Relaxed structures: amorphous Nb48Al37La8Si7 oxide

A learned potential made each cell by melting and quenching, and DFT then relaxed it at 0 K.

A cell of the glass, with its volume free (Al13La3Nb16O68Si2), relaxed in r2SCAN+rVV10:
102
Lattice="11.0266 0 0 0 11.0266 0 0 0 11.0266" pbc="T T T"
O 2.018 7.904 0.013
O 8.115 1.964 0.056
O 0.06 10.834 0.189
La 5.53 2.049 0.304
O 10.613 7.178 0.35
Al 3.464 6.967 0.377
O 7.838 7.163 0.45
O 0.861 2.46 0.6
Al 10.505 5.493 0.915
O 9.32 4.195 0.985
O 2.602 10.887 1.029
O 1.092 4.931 1.438
La 0.669 9.058 1.692
Nb 8.662 2.695 1.768
O 6.195 6.028 1.842
O 4.53 3.83 1.969
O 3.345 6.718 2.142
O 9.384 8.917 2.106
Nb 8.14 7.436 2.232
O 7.016 3.455 2.325
O 4.714 9.589 2.368
O 7.934 0.732 2.455
Si 5.84 4.604 2.531
O 9.757 6.21 2.508
O 4.554 1.398 2.554
Al 2.094 5.656 2.683
Nb 3.524 10.828 2.76
O 7.183 8.932 3.101
O 10.532 10.999 3.109
O 2.05 1.738 3.174
O 9.9 2.533 3.195
Al 3.629 2.813 3.168
Nb 8.594 10.336 3.339
O 1.013 6.757 3.488
O 2.06 9.722 3.466
La 4.981 7.648 3.62
O 2.716 4.331 3.658
O 7.638 6.481 3.883
Si 10.514 6.562 3.937
Nb 0.401 1.392 4.026
O 5.608 4.922 4.121
O 9.889 7.931 4.571
O 0.689 3.366 4.936
O 3.75 10.944 4.899
O 3.972 2.656 5.001
O 10.2 5.504 5.099
O 3.205 8.176 5.24
O 8.651 10.754 5.151
O 1.063 0.264 5.307
Al 2.339 9.878 5.262
Nb 7.068 5.439 5.391
O 8.203 4.008 5.461
Nb 2.442 3.811 5.551
Al 9.994 3.797 5.614
O 5.889 7.362 5.736
Al 4.489 1.166 5.914
O 10.022 1.997 6.039
O 6.157 0.809 6.25
O 2.881 5.452 6.239
O 0.721 7.131 6.344
Al 9.166 0.497 6.642
O 8.089 6.73 6.644
Nb 9.852 7.407 6.553
Nb 2.537 7.312 6.823
O 2.205 2.483 6.907
O 1.894 9.385 6.944
O 6.02 5.094 6.954
O 9.889 9.159 7.04
O 10.636 4.052 7.311
O 10.706 0.37 7.599
Nb 6.046 7.623 7.592
O 4.242 1.121 7.712
Al 0.406 9.845 7.723
Nb 0.31 2.204 7.835
O 4.234 7.672 7.824
O 6.458 9.44 7.873
Nb 6.175 0.381 8.15
O 8.172 0.827 8.103
O 10.129 6.603 8.398
O 4.384 3.704 8.506
Al 3.17 2.318 8.6
O 1.943 6.706 8.594
Nb 6.108 4.314 8.741
Al 9.943 4.849 8.762
O 1.622 3.49 8.926
O 8.339 4.099 8.887
O 1.706 0.99 8.954
O 6.548 2.394 8.955
O 6.544 6.408 9.041
O 10.196 2.349 9.25
O 0.311 9.043 9.25
Al 8.366 2.303 9.315
Nb 0.616 7.332 9.766
O 5.501 0.25 9.87
O 0.053 5.015 10.182
O 3.218 2.399 10.536
O 6.035 4.576 10.635
Nb 1.851 3.988 10.731
O 3.077 5.322 10.771
Nb 1.452 0.866 10.884
Al 6.294 6.388 10.932
O 4.989 7.496 10.949

A cell of the glass, with its volume free (Al12La2Nb16O67Si3), relaxed in r2SCAN+rVV10:
100
Lattice="10.9757 0 0 0 10.9757 0 0 0 10.9757" pbc="T T T"
O 7.013 1.988 0.068
O 10.268 2.129 0.204
O 7.974 8.036 0.292
O 10.883 9.199 0.273
Nb 9.061 9.649 0.526
La 6.395 4.246 0.785
La 1.41 0.148 0.866
O 1.403 6.963 0.855
Al 0.102 3.526 0.966
O 5.751 10.865 1.044
O 5.706 8.208 1.096
O 1.809 3.323 1.268
O 3.592 1.238 1.498
O 3.064 9.339 1.557
O 9.865 0.092 1.692
O 8.466 6.023 1.767
Nb 4.818 9.664 2.086
Nb 7.309 7.484 2.279
O 8.172 9.436 2.272
O 4.278 4.05 2.366
O 10.342 4.091 2.445
Nb 3.007 2.562 2.513
O 6.033 6.075 2.5
Nb 1.688 7.88 2.712
O 3.262 6.865 2.75
O 0.893 9.751 2.792
O 1.41 1.443 2.941
O 7.635 1.356 3.103
Al 4.444 5.66 3.112
O 0.125 6.786 3.111
Nb 8.824 0.146 3.337
Nb 9.62 5.55 3.304
O 5.966 8.626 3.492
O 4.622 10.624 3.794
O 7.947 4.472 3.938
O 8.403 7.349 3.946
Al 0.88 0.112 3.961
O 10.283 0.78 4.568
O 1.994 8.196 4.552
O 3.737 2.375 4.653
O 4.498 5.245 4.812
O 8.103 10.03 4.827
O 2.196 0.052 5.062
Nb 6.064 9.82 5.056
O 9.846 5.213 5.221
O 10.51 8.873 5.277
Al 8.791 8.38 5.41
O 6.071 0.689 5.564
Nb 3.802 0.538 5.799
Nb 7.913 4.441 5.805
Si 0.939 8.208 5.805
Nb 4.269 3.844 5.938
O 6.252 3.444 6.128
O 8.293 2.197 6.174
O 6.946 5.92 6.21
O 6.934 8.484 6.167
O 4.544 9.793 6.239
O 0.808 6.714 6.309
Nb 10.061 1.593 6.54
O 0.333 2.873 6.45
O 2.571 4.185 6.513
Al 6.565 1.821 6.837
Al 10.384 5.851 6.802
O 9.232 7.371 6.965
O 1.599 9.112 7.008
O 0.003 0.082 7.121
O 4.622 1.941 7.118
Al 6.288 7.217 7.205
O 2.687 0.587 7.437
O 9.009 4.702 7.48
Al 1.348 3.728 7.63
Si 1.457 10.56 7.68
O 4.764 6.976 7.888
O 4.646 4.221 8.037
O 0.322 4.993 8.225
O 9.636 1.897 8.44
O 6.885 1.314 8.531
Si 8.888 7.647 8.554
O 7.274 7.566 8.684
Nb 3.931 2.61 9.002
O 2.089 2.858 8.965
Al 4.548 5.733 9.047
O 9.526 9.06 9.033
O 1.097 7.58 9.143
Al 9.701 4.806 9.208
O 1.227 10.415 9.298
O 9.556 6.521 9.463
Al 0.233 8.992 9.528
O 4.353 0.831 9.687
O 2.964 5.568 9.801
O 5.996 9.505 9.75
Nb 6.095 0.317 10.111
Nb 8.72 2.021 10.088
O 8.42 3.888 10.064
Nb 1.284 6.12 10.224
O 5.759 6.1 10.333
Al 6.369 7.819 10.327
O 8.322 10.957 10.419
O 4.62 3.412 10.463
O 10.926 4.693 10.65

A cell of the glass, with its volume free (Al13La3Nb16O68Si2), relaxed in r2SCAN+rVV10:
102
Lattice="11.1512 0 0 0 11.1512 0 0 0 11.1512" pbc="T T T"
O 11.133 1.983 0.022
Nb 4.05 2.233 0.019
O 9.178 10.785 0.113
O 1.652 6.535 0.231
O 6.288 10.448 0.173
Nb 3.409 5.928 0.318
O 5.788 2.325 0.408
Al 9.21 8.367 0.393
O 10.971 8.373 0.479
O 9.007 6.583 0.649
O 3.499 0.439 0.724
Nb 7.646 3.244 0.826
O 4.609 7.205 0.879
Al 3.441 9.848 1.075
Nb 7.667 10.81 1.269
O 2.74 2.654 1.392
Al 10.978 2.794 1.503
O 9.35 3.562 1.53
O 7.643 1.426 1.814
O 3.354 5.067 1.933
O 8.674 9.06 1.916
O 0.789 4.11 2.074
O 6.788 4.564 2.093
La 10.835 6.101 2.061
O 2.039 10.107 2.176
O 4.661 9.389 2.281
Nb 2.429 0.984 2.508
O 0.515 1.516 2.56
Al 4.799 7.662 2.592
O 6.535 7.267 2.784
Al 2.391 3.898 2.854
Si 7.156 5.737 3.106
O 6.881 10.089 3.085
O 4.165 0.356 3.311
O 8.737 6.103 3.27
O 0.641 7.752 3.333
Al 7.757 8.522 3.296
Si 5.347 10.391 3.69
O 3.116 2.454 3.783
O 3.721 7.137 3.774
Nb 1.187 9.376 3.902
O 9.271 1.502 4.096
O 1.759 0.331 4.245
O 1.996 4.854 4.312
O 10.719 10.202 4.265
Nb 11.106 1.117 4.569
O 5.951 0.605 4.669
O 6.868 5.577 4.701
O 6.816 3.004 4.804
Al 3.289 5.902 4.837
O 5.043 9.302 4.833
Al 4.285 1.446 4.859
O 8.368 8.033 4.859
O 0.375 2.88 5.034
O 10.469 5.275 4.971
O 4.567 4.699 5.056
Nb 7.747 1.32 5.2
Nb 8.892 5.995 5.366
O 2.154 9.057 5.443
O 8.246 10.608 5.586
O 3.692 0.141 6.036
Al 3.772 9.462 6.037
Nb 5.985 4.143 6.052
Nb 1.211 4.271 6.121
O 0.02 0.695 6.37
O 4.774 2.391 6.364
O 2.537 6.045 6.465
Nb 8.771 9.097 6.516
O 8.061 4.784 6.593
O 9.637 7.16 6.798
O 8.146 1.871 6.852
O 2.244 3.108 6.947
O 5.112 5.654 7.388
O 4.073 8.42 7.445
O 0.027 4.816 7.533
O 10.324 9.635 7.463
Al 3.662 6.721 7.649
O 7.364 8.959 7.596
Nb 3.803 1.196 7.723
O 2.096 0.393 8.106
Al 10.555 6.368 8.13
Nb 0.248 11.092 8.103
O 6.297 3.671 8.155
O 4.96 0.06 8.475
La 8.836 3.48 8.466
O 10.189 1.138 8.827
O 0.674 7.355 8.863
Nb 5.51 5.016 9.228
O 9.291 5.762 9.156
O 3.644 2.281 9.381
O 3.737 6.24 9.374
La 5.898 9.022 9.36
O 6.426 6.603 9.526
O 0.6 10.028 9.7
O 8.082 8.294 10.229
Al 8.093 6.403 10.279
Nb 1.16 8.357 10.357
O 8.432 2.229 10.503
O 7.29 4.563 10.523
Al 9.819 1.109 10.552
O 4.382 4.311 10.745
O 2.954 8.96 10.806

A cell of the glass, with its volume free (Al12La3Nb17O69Si2), relaxed in r2SCAN+rVV10:
103
Lattice="11.0331 0 0 0 11.0331 0 0 0 11.0331" pbc="T T T"
O 7.03 2.42 0.034
O 2.016 5.355 0.107
La 10.299 8.691 0.097
O 10.463 6.409 0.273
O 6.228 10.513 0.264
Nb 10.594 2.221 0.36
O 1.162 1.371 0.711
O 5.008 5.944 0.655
Al 4.307 7.775 0.77
Al 6.935 5.977 0.945
O 3.677 9.465 0.911
O 7.677 7.729 0.968
O 3.213 3.052 1.133
O 7.926 4.456 1.19
Nb 3.424 5.016 1.217
O 10.929 4.04 1.305
Al 5.018 10.419 1.588
O 10.346 10.325 1.706
O 9.319 2.147 1.772
Nb 7.182 2.471 1.949
O 3.273 6.932 2.096
O 5.617 8.766 2.163
O 5.59 3.345 2.28
O 4.264 0.765 2.474
O 6.612 6.241 2.691
O 6.9 0.731 2.777
Nb 9.712 4.06 2.826
Nb 3.782 2.471 3.047
Nb 7.225 8.006 3.008
O 3.324 4.605 3.068
O 9.099 8.436 3.076
O 9.374 5.793 3.352
O 0.861 7.02 3.396
O 8.015 3.311 3.512
Nb 10.372 10.397 3.534
O 0.937 0.169 3.855
Nb 2.947 6.621 4.043
O 10.896 3.549 4.129
O 2.317 2.308 4.208
Si 7.322 0.107 4.273
O 8.936 0.317 4.317
Nb 10.384 7.254 4.317
O 6.94 9.547 4.289
O 4.879 2.681 4.618
La 6.353 4.764 4.616
O 4.598 6.465 4.718
O 10.717 9.061 4.831
O 7.359 7.134 4.884
O 2.779 8.366 4.886
O 1.936 5.34 5.097
Al 1.975 0.71 5.159
O 3.646 0.237 5.539
O 6.594 0.79 5.496
Nb 1.166 3.678 5.655
Al 4.992 1.34 5.792
O 8.26 4.495 6.103
O 10.56 6.709 6.078
O 1.008 1.731 6.291
Nb 6.73 8.225 6.306
O 5.108 9.142 6.328
Nb 3.182 9.247 6.535
O 1.579 10.348 6.562
O 10.972 4.206 6.821
O 5.501 4.655 6.766
O 8.195 9.171 6.842
O 2.703 3.762 6.991
O 4.921 2.028 7.413
O 2.725 7.753 7.538
Al 0.79 0.52 7.583
Nb 8.974 4.03 7.65
O 9.642 2.221 7.684
Nb 4.305 3.853 7.81
Al 10.839 6.705 7.799
O 6.504 7.124 7.763
O 10.209 10.846 8.011
Al 9.2 9.33 8.24
O 7.707 0.452 8.487
O 3.729 10.022 8.471
Si 9.182 0.991 8.598
O 9.754 5.552 8.644
O 10.455 8.197 8.552
O 7.458 3.548 8.676
O 1.142 6.02 8.823
O 1.796 1.088 8.906
O 4.244 5.707 8.896
Al 2.771 6.711 8.966
Al 5.816 6.532 9.282
La 5.784 1.082 9.463
O 4.019 3.037 9.666
O 8.379 9.207 9.819
O 9.722 1.105 10.14
O 0.947 3.249 10.1
Nb 2.901 9.794 10.132
O 9.578 3.729 10.25
O 7.007 5.593 10.202
O 1.115 9.801 10.18
Nb 0.062 5.077 10.306
O 3.053 7.785 10.334
O 5.604 7.985 10.327
Nb 2.493 2.054 10.357
Al 7.788 3.969 10.414
O 3.668 0.555 10.705
Al 6.976 8.967 10.838

A cell of the glass, with its volume free (Al12La2Nb16O67Si3), relaxed in r2SCAN+rVV10:
100
Lattice="10.8113 0 0 0 10.8113 0 0 0 10.8113" pbc="T T T"
O 7.484 3.137 0.108
O 8.561 5.915 0.175
Al 3.1 7.575 0.152
O 1.252 1.818 0.722
Al 7.334 7.071 0.664
O 6.705 10.135 0.688
O 3.498 3.473 0.859
Nb 10.516 5.477 0.999
O 4.205 8.668 1.058
O 6.041 6.072 1.313
O 0.973 4.429 1.752
O 2.588 6.87 1.762
Al 9.633 8.895 1.802
Nb 10.527 0.97 1.871
Al 7.664 2.883 1.863
O 10.485 7.164 1.916
O 8.087 7.939 1.927
Nb 2.682 2.398 2.148
O 8.79 10.553 2.128
Si 7.17 10.667 2.128
O 6.692 1.434 2.242
O 9.319 2.343 2.291
O 0.301 9.937 2.374
O 9.32 5.006 2.562
O 4.021 1.304 2.66
O 6.679 3.953 2.782
Si 6.117 5.441 2.784
O 0.967 1.728 3.095
O 4.57 5.515 3.394
Nb 8.98 6.711 3.441
O 6.301 10.163 3.396
Nb 3.169 7.124 3.471
O 2.688 3.518 3.685
Al 5.535 1.236 3.807
O 7.151 6.301 3.76
O 9.498 8.538 3.762
O 4.556 8.157 4.119
La 0.292 3.869 4.164
Al 0.252 9.245 4.168
O 1.663 8.116 4.273
O 5 2.778 4.644
O 2.42 5.835 4.778
O 10.279 6.157 4.769
O 0.169 0.001 4.944
O 7.104 1.411 4.895
Al 5.595 9.392 4.858
O 4.612 0.141 5.017
Nb 4.056 4.247 4.967
O 9.646 2.707 5.368
O 5.481 5.284 5.822
O 10.688 8.44 5.925
Nb 1.097 6.867 6.001
O 7.013 9.458 5.983
Nb 8.153 2.088 6.183
O 1.386 2.011 6.429
O 7.989 6.701 6.426
O 2.239 10.296 6.426
Si 3.791 10.659 6.395
O 3.161 3.873 6.58
Nb 0.491 0.328 6.702
O 0.721 5.01 6.734
O 4.55 9.234 6.667
O 7.31 3.719 6.755
O 9.281 0.426 6.91
Al 9.31 7.759 6.864
Nb 6.782 5.478 7.143
O 2.482 7.351 7.102
O 4.014 1.126 7.416
Nb 7.582 10.171 7.583
Al 4.032 7.927 7.691
Nb 2.712 2.501 7.834
O 10.616 6.971 7.809
O 7.281 1.33 7.857
O 5.292 6.714 7.862
O 10.299 2.903 8.238
O 8.736 8.795 8.151
O 0.365 9.835 8.285
O 8.879 5.051 8.427
Nb 10.737 4.939 8.481
O 1.535 1.295 8.826
O 6.207 10.082 8.811
O 4.086 3.274 9.04
O 6.514 5.012 9.181
O 1.667 3.894 9.259
O 3.947 8.372 9.374
Nb 0.098 8.406 9.456
La 5.88 1.868 9.625
Al 5.401 6.373 9.615
Nb 0.152 2.186 9.861
Al 8.132 4.523 10.013
O 0.35 6.178 10.017
Al 3.177 4.301 10.185
O 3.749 5.97 10.225
O 6.374 7.716 10.191
O 1.627 8.379 10.41
O 4.368 0.388 10.45
O 10.041 3.923 10.482
Nb 5.14 9.542 10.537
O 9.869 0.975 10.708
O 9.767 8.898 10.781

A cell of the glass, with its volume free (Al13La3Nb16O68Si2), relaxed in r2SCAN+rVV10:
102
Lattice="11.076 0 0 0 11.076 0 0 0 11.076" pbc="T T T"
Al 0.347 1.527 0.048
O 0.149 8.141 0.01
O 2.052 2.669 0.113
O 3.981 4.484 0.261
O 6.84 5.068 0.324
O 9.116 6.434 0.31
O 1.089 5.495 0.537
Nb 7.896 1.461 0.696
Nb 3.846 2.745 0.93
Nb 1.738 7.354 0.905
O 4.977 9.698 1.081
O 3.425 0.713 1.2
O 5.902 2.553 1.263
Al 5.19 8.004 1.304
O 2.213 9.224 1.253
O 3.712 6.999 1.455
O 0.567 0.737 1.589
O 6.921 7.664 1.683
O 8.437 3.119 1.839
Nb 6.823 4.145 1.986
La 10.247 5.113 1.97
O 7.801 0.373 2.278
Nb 2.309 10.719 2.272
O 0.729 3.503 2.645
O 0.79 7.123 2.573
O 3.402 2.843 2.787
O 7.893 5.585 2.876
Si 7.788 7.222 3.004
O 9.254 7.834 3.01
O 5.363 4.492 3.114
Al 10.92 0.391 3.188
O 0.368 9.826 3.156
Al 10.871 8.222 3.548
O 3.468 10.244 3.636
O 1.473 0.956 3.865
O 9.563 1.092 3.998
O 6.648 2.366 3.96
Nb 7.554 0.79 4.128
Nb 1.549 2.818 4.075
O 10.381 5.371 4.228
O 6.858 7.652 4.257
Nb 4.726 3.235 4.508
O 6.279 10.459 4.498
Al 4.534 10.804 4.903
O 4.452 1.455 5.079
O 2.866 3.71 5.175
O 10.887 8.258 5.307
O 0.16 2.842 5.377
O 5.509 4.21 5.823
Nb 9.982 4.744 5.839
Nb 6.195 8.519 5.812
O 8.854 3.245 5.876
O 8.202 0.574 5.983
O 10.959 0.014 6.117
O 4.577 9.539 6.148
Nb 9.825 1.515 6.237
O 8.974 6.138 6.583
O 5.445 7.056 6.722
Nb 0.244 9.225 6.816
O 0.49 4.996 6.934
O 3.024 5.639 6.903
O 7.465 9.037 6.918
Al 2.136 4.006 7.311
O 1.955 10.192 7.275
Nb 4.767 5.286 7.412
O 1.545 2.286 7.586
O 1.339 7.78 7.672
O 3.821 3.505 7.765
O 3.922 0.941 7.853
O 6.593 1.237 8.031
O 10.011 9.339 8.02
O 9.632 1.615 8.127
Nb 2.09 0.665 8.333
Al 8.877 6.025 8.295
Al 0.869 6.206 8.253
La 3.6 8.478 8.302
Nb 5.18 2.216 8.504
O 6.061 4.004 8.538
O 8.974 4.329 8.71
La 7.988 10.44 8.744
O 1.674 4.802 9.008
O 4.498 6.034 9.043
O 10.346 6.71 9.07
O 7.451 6.243 9.247
O 5.611 9.669 9.292
Al 9.437 2.797 9.434
O 0.886 0.629 9.735
Al 7.32 4.462 9.683
O 3.186 10.418 9.745
O 2.66 7.22 10.239
O 8.513 8.477 10.249
O 4.634 1.737 10.286
O 7.838 2.83 10.266
O 10.806 3.18 10.529
Al 1.267 4.125 10.54
Si 9.869 7.573 10.466
Nb 4.844 10.713 10.609
O 6.807 0.314 10.786
Al 4.126 6.216 10.763
O 5.551 7.326 10.813
Al 7.339 7.02 10.904
O 9.541 1.048 11.009
